Relaxed structures: Ta(110) on Ta2C(01−11) (anti-CdI2 structure)

The metal film is strained to fit the substrate, and the learned potential PET-MAD placed it. DFT then relaxed the substrate's upper half and the film's two nearest planes, with the rest of the film rigid.

The substrate's slab alone (20 C and 40 Ta atoms), relaxed in r2SCAN+rVV10:
60
Lattice="-7.757 5.6171 0 -7.757 -5.6171 0 0 0 27.893" pbc="T T F"
C -10.86 -3.072 5.5
C -7.757 -3.072 5.5
C -4.654 -3.072 5.5
C -9.308 2.545 5.5
C -6.205 2.545 5.5
Ta -13.962 1.054 5.564
Ta -10.86 1.054 5.564
Ta -7.757 1.054 5.564
Ta -4.654 1.054 5.564
Ta -1.551 1.054 5.564
Ta -12.411 -1.593 5.847
Ta -9.308 -1.593 5.847
Ta -6.206 -1.593 5.847
Ta -3.103 -1.593 5.847
Ta -7.757 4.025 5.847
Ta -10.86 -3.292 7.819
Ta -7.757 -3.292 7.819
Ta -4.654 -3.292 7.819
Ta -9.309 2.325 7.819
Ta -6.206 2.325 7.819
C -12.411 -1.761 7.987
C -9.309 -1.761 7.987
C -6.206 -1.761 7.987
C -3.103 -1.761 7.987
C -7.757 3.856 7.987
Ta -13.963 -0.232 8.174
Ta -10.86 -0.232 8.174
Ta -7.757 -0.232 8.174
Ta -4.654 -0.232 8.174
Ta -1.551 -0.232 8.174
Ta -12.411 -2.004 10.16
Ta -9.309 -2.004 10.16
Ta -6.206 -2.004 10.16
Ta -3.103 -2.004 10.16
Ta -7.757 3.613 10.16
C -13.963 -0.475 10.347
C -10.86 -0.475 10.347
C -7.757 -0.475 10.347
C -4.654 -0.475 10.347
C -1.551 -0.475 10.347
Ta -7.757 -4.561 10.515
Ta -12.411 1.056 10.515
Ta -9.308 1.056 10.515
Ta -6.205 1.056 10.515
Ta -3.102 1.056 10.515
Ta -13.962 -0.644 12.488
Ta -10.86 -0.644 12.488
Ta -7.757 -0.644 12.488
Ta -4.654 -0.644 12.488
Ta -1.551 -0.644 12.488
C -7.757 -4.781 12.835
Ta -9.309 -3.29 12.77
Ta -6.206 -3.29 12.77
C -12.411 0.836 12.835
C -9.308 0.836 12.835
C -6.206 0.836 12.835
C -3.103 0.836 12.835
Ta -10.86 2.327 12.77
Ta -7.757 2.327 12.77
Ta -4.654 2.328 12.77

The strained film alone (48 Ta atoms), relaxed in r2SCAN+rVV10:
48
Lattice="-7.757 5.6171 0 -7.757 -5.6171 0 0 0 27.893" pbc="T T F"
Ta -9.067 -4.433 15.063
Ta -6.482 -3.497 15.063
Ta -11.653 -2.561 15.063
Ta -3.896 -2.561 15.063
Ta -9.067 -1.624 15.063
Ta -14.239 -0.688 15.063
Ta -6.482 -0.688 15.063
Ta -11.653 0.248 15.063
Ta -3.896 0.248 15.063
Ta -9.067 1.184 15.063
Ta -6.482 2.12 15.063
Ta -9.067 3.993 15.063
Ta -7.777 -5.37 17.395
Ta -10.362 -3.497 17.395
Ta -7.777 -2.561 17.395
Ta -12.948 -1.625 17.395
Ta -5.191 -1.625 17.395
Ta -10.362 -0.689 17.395
Ta -2.605 -0.689 17.395
Ta -7.777 0.247 17.395
Ta -12.948 1.183 17.395
Ta -5.191 1.183 17.395
Ta -10.362 2.12 17.395
Ta -7.777 3.056 17.395
Ta -9.072 -4.435 19.756
Ta -6.486 -3.499 19.756
Ta -11.657 -2.563 19.756
Ta -3.9 -2.563 19.756
Ta -9.072 -1.626 19.756
Ta -14.243 -0.69 19.756
Ta -6.486 -0.69 19.756
Ta -11.657 0.246 19.756
Ta -3.9 0.246 19.756
Ta -9.072 1.182 19.756
Ta -6.486 2.118 19.756
Ta -9.072 3.991 19.756
Ta -7.779 -5.371 22.087
Ta -10.364 -3.499 22.087
Ta -7.779 -2.563 22.087
Ta -12.95 -1.626 22.087
Ta -5.193 -1.626 22.087
Ta -10.364 -0.69 22.087
Ta -2.607 -0.69 22.087
Ta -7.779 0.246 22.087
Ta -12.95 1.182 22.087
Ta -5.193 1.182 22.087
Ta -10.364 2.118 22.087
Ta -7.779 3.055 22.087
